Relaxed point defects in CuIn3P2Te2 (P-4m2)

Each is one defect in a periodic cell, named by the atoms that it adds and removes. Nearby atoms may have rearranged, and its site needn't be the most stable one. Unless it was free, the lattice is the bulk crystal's, which may come from another functional.

Cu in place of one P atom (Cu7In18P11Te12, charge -3, atomic moments summing to 0.6 μB), relaxed in r2SCAN+rVV10:
48
Lattice="-8.5248 4.2624 0 -8.5248 -8.5248 0 4.2624 0 12.1367" pbc="T T T"
Cu -8.524 -0.052 0.038
Cu -4.253 0.022 0.016
Cu -8.544 -4.319 0.119
Cu -0.064 -0.039 0.087
Te -6.342 -4.261 1.39
Te -14.935 -4.231 1.418
Te -10.754 -4.208 1.381
Te -6.389 0.017 1.431
Te -10.671 0.076 1.418
Te -2.188 0.109 1.498
In -6.371 -2.153 3.194
In -10.58 -2.1 3.189
In -2.152 -2.051 3.248
In -6.537 2.177 3.231
In -6.442 -6.352 3.414
In -10.661 -6.205 3.455
Cu -8.545 -6.463 4.601
P -12.66 -2.144 4.63
P -8.476 -2.088 4.624
P -4.432 2.135 4.645
P -4.281 -2.132 4.666
P -8.605 2.11 4.716
In -8.605 -4.373 5.883
In -12.811 -4.266 6.094
In -4.271 -4.301 6.071
In -8.551 -0.013 6.106
In -4.302 0.021 6.092
In -0.006 0.133 6.058
P -10.671 -4.258 7.511
P -6.44 -4.294 7.452
P -2.17 -4.271 7.546
P -2.19 -0.06 7.536
P 2.14 -0.072 7.552
P -6.419 -0.035 7.551
In -6.41 -6.423 8.885
In -6.408 -2.208 8.921
In -2.161 2.108 8.887
In -10.746 -2.157 8.951
In -2.224 -2.137 8.981
In -6.341 2.103 8.982
Te -8.545 -6.392 10.696
Te -8.57 -2.111 10.7
Te -0.012 -2.1 10.712
Te -4.332 -6.424 10.782
Te -4.333 -2.2 10.809
Te -4.224 2.098 10.796
Cu -8.602 -4.256 12.089
Cu 0.015 -4.231 12.099

Cu in place of one Te atom (Cu7In18P12Te11, charge +1), relaxed in r2SCAN+rVV10:
48
Lattice="-8.5248 4.2624 0 -8.5248 -8.5248 0 4.2624 0 12.1367" pbc="T T T"
Cu -12.772 -4.182 0.055
Cu -4.264 -0.118 0.108
Te -14.934 -4.285 1.347
Te -10.615 -4.31 1.335
Te -6.372 -4.249 1.397
Te -10.658 0.002 1.363
Te -6.436 0.036 1.368
Te -2.086 0.036 1.367
In -10.653 -6.382 3.227
In -6.376 -6.394 3.194
In -10.678 -2.138 3.158
In -6.365 -2.113 3.204
In -2.158 -2.136 3.178
In -6.397 2.144 3.211
P -8.513 -6.397 4.613
P -12.775 -2.161 4.629
P -8.538 -2.138 4.572
P -8.545 2.145 4.598
P -4.272 2.15 4.635
P -4.252 -2.122 4.657
In -8.543 -0.005 6.021
In -12.782 -4.263 6.129
In -4.297 -4.288 6.073
In -8.537 -4.245 6.051
In -4.223 0.031 6.095
In 0.01 -0.008 6.066
P -10.631 -4.32 7.547
P -6.44 -4.299 7.522
P -2.145 -4.264 7.467
P -6.398 0.006 7.455
P -2.081 0.061 7.543
P 2.109 0.066 7.544
In -10.745 -2.143 8.878
In -6.4 -2.132 8.881
In -2.13 -2.119 8.883
In -6.306 2.145 8.873
In -6.709 -6.369 9.095
In -1.784 2.134 9.109
Te -4.367 -6.394 10.707
Te -8.574 -2.145 10.672
Te -4.266 -2.143 10.692
Te 0.046 -2.107 10.67
Te -4.144 2.114 10.686
Cu -8.49 -6.42 11.026
Cu -12.776 -4.281 12.056
Cu -4.205 -4.271 12.1
Cu -8.526 0.006 12.093
Cu -4.294 -0.005 12.074

Cu in place of one Te atom (Cu7In18P12Te11, charge -1), relaxed in r2SCAN+rVV10:
48
Lattice="-8.5248 4.2624 0 -8.5248 -8.5248 0 4.2624 0 12.1367" pbc="T T T"
Cu -12.823 -4.253 0.106
Cu -4.275 -0.021 0.06
Te -2.116 0.026 1.347
Te -14.977 -4.252 1.387
Te -10.669 -4.272 1.386
Te -6.414 -4.265 1.376
Te -10.658 0.015 1.352
Te -6.411 0.002 1.378
In -10.63 -6.398 3.216
In -6.403 -6.388 3.217
In -10.656 -2.114 3.183
In -6.387 -2.124 3.199
In -2.126 -2.112 3.167
In -6.37 2.126 3.192
P -12.779 -2.132 4.627
P -8.53 -2.115 4.611
P -4.243 -2.118 4.616
P -8.517 2.105 4.591
P -4.25 2.132 4.626
P -8.522 -6.397 4.665
In -12.768 -4.26 6.108
In -4.271 -4.252 6.072
In -8.537 -4.217 6.081
In 0.026 -0.058 6.065
In -8.508 0 6.066
In -4.218 0.008 6.095
P -10.638 -4.286 7.544
P -6.411 -4.262 7.498
P -2.124 -4.267 7.491
P -6.373 0.008 7.505
P -2.074 0.014 7.525
P 2.132 0.006 7.509
In -6.981 -6.387 8.943
In -10.825 -2.143 8.917
In -6.411 -2.141 8.907
In -2.109 -2.128 8.9
In -6.228 2.149 8.912
In -1.519 2.128 9.012
Te -4.557 -6.402 10.63
Te -3.972 2.136 10.614
Te -8.609 -2.212 10.713
Te -4.257 -2.137 10.724
Te 0.077 -2.075 10.697
Cu -8.495 -6.39 11.129
Cu -12.798 -4.273 12.023
Cu -4.278 -4.316 12.092
Cu -8.54 -0.009 12.081
Cu -4.268 0.051 12.07

Cu in place of one Te atom (Cu7In18P12Te11, charge -3), relaxed in r2SCAN+rVV10:
48
Lattice="-8.5248 4.2624 0 -8.5248 -8.5248 0 4.2624 0 12.1367" pbc="T T T"
Te -14.79 -4.349 1.223
Te -6.218 0.156 1.157
Te -10.533 -4.272 1.445
Te -6.358 -4.234 1.399
Te -10.602 -0.022 1.409
Te -1.953 -0.002 1.44
In -6.462 -6.452 3.129
In -6.43 -1.99 3.106
In -2.159 -2.149 3.242
In -6.385 2.129 3.152
In -10.681 -6.397 3.266
In -10.72 -2.143 3.277
P -8.541 -2.162 4.624
P -4.337 -2.171 4.611
P -12.898 -2.118 4.629
P -8.511 2.124 4.616
P -8.547 -6.396 4.659
P -4.313 2.153 4.653
In -8.554 -0.026 6.036
In -4.258 -0.026 6.033
In 0.001 -0.013 6.126
In -8.54 -4.262 6.159
In -4.422 -4.283 6.169
In -12.944 -4.208 6.166
P -6.415 -0.026 7.445
P -10.751 -4.254 7.478
P -2.152 -4.258 7.482
P -2.173 0.04 7.495
P -6.506 -4.461 7.708
P 2.011 0.143 7.669
In -6.392 -2.197 8.829
In -6.421 2.151 8.808
In -10.726 -2.148 8.897
In -2.162 -2.098 8.87
In -1.816 2.192 9.097
In -7.229 -6.454 9.773
Te -4.326 -6.381 10.645
Te -4.337 2.131 10.596
Te -8.502 -2.195 10.69
Te -4.284 -2.126 10.697
Te -0.005 -2.093 10.691
Cu -0.796 2.123 11.464
Cu -12.694 -4.258 12.004
Cu 0.312 0.062 12.041
Cu -8.304 -4.289 12.113
Cu -4.175 -4.287 12.073
Cu -8.49 -0.02 12.107
Cu -4.225 0.04 12.07

Cu in place of one Te atom (Cu7In18P12Te11, charge -2, atomic moments summing to 0.6 μB), loosely relaxed in r2SCAN+rVV10:
48
Lattice="-8.5248 4.2624 0 -8.5248 -8.5248 0 4.2624 0 12.1367" pbc="T T T"
Cu -12.76 -4.221 0.096
Cu -4.212 -0.07 0.107
Te -6.397 0.032 1.346
Te -14.934 -4.277 1.356
Te -10.631 -4.268 1.408
Te -6.403 -4.256 1.393
Te -10.675 -0.001 1.399
Te -2.068 0.026 1.383
In -10.681 -6.394 3.236
In -6.46 -6.407 3.204
In -10.708 -2.133 3.23
In -6.439 -2.097 3.189
In -2.149 -2.112 3.2
In -6.394 2.131 3.197
P -12.851 -2.128 4.635
P -8.564 -2.136 4.637
P -4.295 -2.125 4.608
P -8.531 2.121 4.617
P -4.291 2.136 4.647
P -8.565 -6.396 4.674
In -4.342 -4.252 6.096
In -12.847 -4.243 6.136
In -8.56 -4.241 6.129
In -8.54 -0.004 6.063
In -4.246 -0.007 6.081
In -0.003 -0.033 6.109
P -10.703 -4.279 7.531
P -2.155 -4.263 7.484
P -6.406 0.005 7.492
P -2.136 0.018 7.527
P -6.45 -4.325 7.569
P 2.076 0.061 7.577
In -6.42 -2.153 8.88
In -10.791 -2.143 8.904
In -2.157 -2.124 8.894
In -6.33 2.155 8.892
In -1.681 2.143 9.088
In -7.033 -6.39 9.227
Te -4.163 2.122 10.641
Te -4.43 -6.388 10.659
Te -8.579 -2.201 10.706
Te -4.291 -2.13 10.719
Te 0.01 -2.086 10.708
Cu -8.735 -6.418 11.217
Cu -12.769 -4.262 12.025
Cu -4.243 -4.294 12.094
Cu -8.536 -0.018 12.088
Cu -4.297 0.025 12.1

Cu in place of one In atom (Cu7In17P12Te12, charge -2), loosely relaxed in r2SCAN+rVV10:
48
Lattice="-8.5248 4.2624 0 -8.5248 -8.5248 0 4.2624 0 12.1367" pbc="T T T"
Cu -12.789 -4.283 0.02
Cu -8.522 -4.262 0.005
Cu -8.513 4.253 0.014
Te -14.914 -4.261 1.448
Te -10.65 -4.276 1.431
Te -6.393 -4.272 1.422
Te -10.65 0.016 1.418
Te -6.396 0.02 1.411
Te -2.129 0.001 1.435
In -10.663 -2.127 3.22
In -6.383 -2.12 3.215
In -10.58 -6.405 3.302
In -6.489 -6.397 3.294
In -2.039 -2.121 3.287
In -6.464 2.134 3.298
P -12.804 -2.141 4.636
P -8.524 -2.14 4.639
P -4.249 -2.128 4.637
P -4.264 2.126 4.636
P -8.532 -6.581 4.803
P -8.523 2.291 4.791
In -8.542 -4.338 6.031
In -8.512 0.057 6.029
In -12.867 -4.276 6.116
In -4.262 -4.266 6.07
In -4.186 0.006 6.117
Cu 0.005 -0.018 6.055
P -1.934 0.004 7.32
P 1.934 -0.003 7.332
P -10.677 -4.272 7.49
P -6.407 -4.271 7.494
P -2.12 -4.26 7.497
P -6.38 0.009 7.49
In -6.415 -6.485 8.847
In -2.11 -2.039 8.837
In -2.132 2.043 8.844
In -10.668 -2.14 8.919
In -6.395 -2.127 8.91
In -6.401 2.217 8.853
Te -8.536 -6.392 10.696
Te -4.292 -6.404 10.712
Te -8.527 -2.145 10.728
Te -4.24 -2.145 10.691
Te -0.001 -2.135 10.703
Te -4.262 2.13 10.691
Cu -8.52 -0.001 12.135
Cu -4.264 -0.015 12.116
Cu 0.011 0.006 12.132

In in place of one P atom (Cu6In19P11Te12, charge -2), loosely relaxed in r2SCAN+rVV10:
48
Lattice="-8.5248 4.2624 0 -8.5248 -8.5248 0 4.2624 0 12.1367" pbc="T T T"
Cu -8.5 -0.008 0.041
Cu -0.003 -0.002 0.036
Cu -8.528 -4.292 0.104
Te -14.866 -4.293 1.333
Te -2.201 -0.031 1.331
Te -10.733 -4.227 1.359
Te -6.318 -4.233 1.355
Te -10.643 0.006 1.412
Te -6.371 0.009 1.422
In -10.799 -6.399 3.166
In -6.258 -6.406 3.171
In -10.542 -2.147 3.209
In -6.366 -2.145 3.199
In -2.155 -2.103 3.195
In -6.503 2.164 3.209
In -8.533 -6.392 4.593
P -12.652 -2.134 4.606
P -4.261 -2.131 4.637
P -4.4 2.131 4.613
P -8.452 -2.069 4.655
P -8.595 2.07 4.653
In -12.766 -4.262 6.05
In -4.252 -4.281 6.052
In -8.498 -4.191 6.118
In -0.002 -0.071 6.114
In -8.524 0.001 6.105
In -4.278 0.015 6.062
P -2.151 -4.267 7.515
P -10.679 -4.209 7.536
P -6.334 -4.205 7.546
P -2.182 -0.054 7.531
P 2.184 -0.05 7.521
P -6.384 0.002 7.528
In -6.374 -6.401 8.87
In -2.141 2.131 8.872
In -2.206 -2.15 8.955
In -10.738 -2.117 8.964
In -6.341 -2.111 8.975
In -6.315 2.131 8.96
Te -8.518 -6.424 10.651
Te -8.547 -2.113 10.686
Te 0 -2.145 10.661
Te -4.318 -6.387 10.778
Te -4.268 -2.161 10.83
Te -4.206 2.117 10.768
Cu -8.531 -4.284 12.009
Cu -8.469 0.014 12.093
Cu -0.042 -0.022 12.063

In in place of one Te atom (Cu6In19P12Te11, charge +1), relaxed in r2SCAN+rVV10:
48
Lattice="-8.5248 4.2624 0 -8.5248 -8.5248 0 4.2624 0 12.1367" pbc="T T T"
Cu -12.811 -3.929 0.32
Cu -4.219 -0.343 0.292
Te -6.43 -4.269 1.338
Te -10.638 0.02 1.297
Te -15.037 -4.218 1.428
Te -10.596 -4.228 1.444
Te -6.437 -0.022 1.406
Te -2.013 -0.014 1.426
In -6.404 -6.328 3.237
In -6.387 -2.175 3.199
In -2.143 -2.194 3.192
In -10.652 -2.033 3.195
In -6.386 2.123 3.206
In -10.621 -6.388 3.25
P -12.777 -2.114 4.608
P -8.522 -2.084 4.588
P -4.261 -2.144 4.61
P -8.529 2.075 4.58
P -4.259 2.126 4.607
P -8.515 -6.384 4.675
In -12.778 -4.254 6.047
In -8.546 -4.173 6.035
In 0.029 -0.084 6.013
In -4.269 -4.264 6.072
In -8.507 -0.001 6.088
In -4.245 -0.005 6.054
P -2.086 -0.022 7.443
P -2.137 -4.271 7.498
P -10.657 -4.244 7.475
P -6.427 -4.242 7.459
P -6.365 0.003 7.502
P 2.136 -0.014 7.458
In -6.963 -6.393 8.812
In -1.582 2.127 8.8
In -10.866 -2.142 8.913
In -6.397 -2.144 8.902
In -2.123 -2.124 8.889
In -6.178 2.148 8.893
Te -4.624 -6.405 10.607
Te 0.104 -2.114 10.648
Te -3.896 2.129 10.596
Te -8.626 -2.164 10.668
Te -4.256 -2.143 10.709
In -8.536 -6.393 11.643
Cu -12.791 -4.276 11.952
Cu -4.285 -4.326 12.041
Cu -4.237 0.045 12.025
Cu -8.542 -0.002 12.082

In in place of one Te atom (Cu6In19P12Te11, charge -1), loosely relaxed in r2SCAN+rVV10:
48
Lattice="-8.5248 4.2624 0 -8.5248 -8.5248 0 4.2624 0 12.1367" pbc="T T T"
Cu -12.787 -4.054 0.295
Cu -4.25 -0.218 0.278
Te -6.405 -4.253 1.39
Te -15.007 -4.239 1.418
Te -10.582 -4.249 1.44
Te -10.695 -0.004 1.398
Te -6.475 -0.002 1.415
Te -2.049 -0.01 1.433
In -10.689 -6.397 3.235
In -6.463 -6.362 3.227
In -10.691 -2.108 3.24
In -6.441 -2.14 3.218
In -2.143 -2.15 3.224
In -6.408 2.143 3.216
P -12.843 -2.13 4.617
P -8.562 -2.141 4.649
P -4.295 -2.125 4.607
P -8.537 2.123 4.632
P -4.294 2.131 4.628
P -8.574 -6.389 4.66
In -12.829 -4.252 6.086
In -8.567 -4.256 6.117
In -4.311 -4.26 6.056
In -8.537 -0.004 6.058
In -4.27 -0.001 6.064
In -0.034 -0.015 6.093
P -10.712 -4.286 7.496
P -6.413 -4.295 7.498
P -2.152 -4.263 7.467
P -6.419 -0.004 7.485
P -2.172 0.031 7.497
P 2.093 0.034 7.492
In -10.707 -2.153 8.873
In -6.393 -2.159 8.874
In -2.197 -2.111 8.863
In -6.412 2.16 8.869
In -6.699 -6.396 9.088
In -1.906 2.146 9.091
Te -4.265 -6.389 10.661
Te -8.536 -2.201 10.703
Te -4.292 -2.132 10.713
Te -0.053 -2.078 10.691
Te -4.333 2.11 10.66
In -8.568 -6.399 11.206
Cu -12.791 -4.272 12.015
Cu -4.233 -4.283 12.08
Cu -8.545 -0.005 12.083
Cu -4.324 0.008 12.1

In in place of one Cu atom (Cu5In19P12Te12, charge +2), loosely relaxed in r2SCAN+rVV10:
48
Lattice="-8.5248 4.2624 0 -8.5248 -8.5248 0 4.2624 0 12.1367" pbc="T T T"
Cu -12.783 -0.002 0.009
Cu -8.53 -0.047 0.048
Cu -8.517 -4.224 0.055
In 0 0 0.059
Te -6.383 -4.253 1.396
Te -10.652 -4.249 1.401
Te -10.663 0.004 1.395
Te -6.406 -0.004 1.406
Te -14.708 -4.263 1.511
Te -2.342 0.006 1.516
In -10.649 -2.115 3.21
In -6.39 -2.135 3.217
In -10.651 -6.298 3.272
In -6.384 -6.3 3.27
In -2.141 -2.221 3.277
In -6.394 2.048 3.271
P -8.52 -6.4 4.645
P -12.773 -2.124 4.642
P -8.524 -2.128 4.617
P -8.528 2.127 4.643
P -4.276 -2.136 4.654
P -4.262 2.126 4.657
In -12.797 -4.255 6.06
In -4.258 -4.267 6.086
In -8.516 -4.247 6.053
In -8.523 -0.014 6.066
In -4.257 -0.007 6.086
In -0.012 -0.008 6.067
P -10.657 -4.262 7.465
P -6.401 -4.251 7.489
P -2.125 -4.252 7.494
P -6.398 -0.008 7.49
P -2.129 -0.012 7.498
P 2.124 0.001 7.477
In -6.472 -6.394 8.859
In -10.568 -2.138 8.862
In -6.389 -2.129 8.929
In -2.145 -2.135 8.938
In -6.488 2.133 8.868
In -2.064 2.14 8.859
Te -4.263 -6.254 10.617
Te -4.267 1.991 10.621
Te -8.529 -6.398 10.728
Te -0.013 -2.158 10.729
Te -8.52 -2.108 10.724
Te -4.271 -2.138 10.737
Cu -8.448 -4.25 12.051
Cu -0.083 -0.018 12.059

P in place of one Te atom (Cu12In36P25Te23, charge -1), relaxed in r2SCAN+rVV10:
96
Lattice="-8.5248 0 12.1367 -12.7873 8.5248 0 -12.7873 -8.5248 0" pbc="T T T"
Te -14.965 0.019 1.349
Te -14.966 4.251 1.349
Te -19.185 -4.253 1.399
Te -14.911 -4.259 1.393
Te -10.64 -4.258 1.4
Te -23.426 0.002 1.4
Te -19.126 0.017 1.352
Te -10.662 -0.006 1.399
Te -6.398 -0.005 1.398
Te -2.126 0.002 1.393
Te -19.124 4.252 1.353
Te -10.662 4.272 1.397
In -14.903 -6.391 3.204
In -6.383 -2.159 3.191
In -23.439 -2.126 3.212
In -19.169 -2.097 3.19
In -14.918 -2.1 3.178
In -10.651 -2.132 3.214
In -23.441 2.135 3.21
In -19.181 2.134 3.173
In -14.916 2.135 3.17
In -10.654 2.134 3.197
In -6.383 2.133 3.199
In -14.918 6.37 3.18
P -17.039 -6.395 4.63
P -8.515 -2.151 4.638
P -25.578 -2.129 4.628
P -21.304 -2.115 4.635
P -17.038 -2.142 4.634
P -12.792 -2.135 4.628
P -25.567 2.129 4.642
P -21.301 2.13 4.625
P -17.046 2.131 4.617
P -12.79 2.129 4.619
P -8.519 2.13 4.627
P -17.039 6.402 4.635
In -21.301 -4.257 6.06
In -17.011 -4.275 6.088
In -12.785 -4.26 6.091
In -29.8 0.01 6.087
In -25.571 -0.005 6.093
In -21.333 0.016 6.091
In -17.044 -0.001 6.058
In -12.785 -0.002 6.06
In -8.514 -0.008 6.06
In -21.334 4.243 6.094
In -17.045 4.261 6.058
In -12.786 4.262 6.058
P -23.439 -4.265 7.494
P -19.168 -4.268 7.492
P -14.899 -4.313 7.541
P -27.687 0.042 7.541
P -23.45 0.043 7.538
P -19.176 -0.001 7.495
P -14.913 -0.004 7.501
P -10.651 -0.008 7.495
P -6.381 -0.003 7.493
P -23.452 4.208 7.538
P -19.176 4.255 7.495
P -14.913 4.259 7.5
In -19.132 -6.398 8.929
In -14.899 -2.153 8.913
In -10.66 -2.158 8.91
In -27.687 -2.118 8.913
In -23.449 -2.116 8.91
In -19.174 -2.135 8.923
In -19.213 2.126 8.932
In -14.914 2.127 8.929
In -10.641 2.126 8.925
In -19.174 6.389 8.923
In -27.463 2.127 9.109
In -23.676 2.125 9.112
Te -21.285 -6.399 10.719
Te -12.779 -2.177 10.73
Te -29.826 -2.13 10.719
Te -25.567 -2.091 10.73
Te -21.308 -2.133 10.719
Te -17.039 -2.139 10.719
Te -29.788 2.128 10.715
P -25.569 2.13 10.74
Te -21.347 2.127 10.714
Te -17.057 2.128 10.721
Te -12.778 2.128 10.73
Te -21.306 6.388 10.72
Cu -25.57 0.222 11.922
Cu -25.57 4.038 11.92
Cu -21.296 -4.266 12.133
Cu -17.029 -4.272 12.132
Cu -25.575 -4.239 12.124
Cu -34.083 -0.004 12.135
Cu -29.817 0.005 12.131
Cu -21.324 0.003 12.133
Cu -17.056 -0.005 12.125
Cu -12.79 -0.029 12.121
Cu -21.326 4.252 12.132
Cu -17.055 4.262 12.125
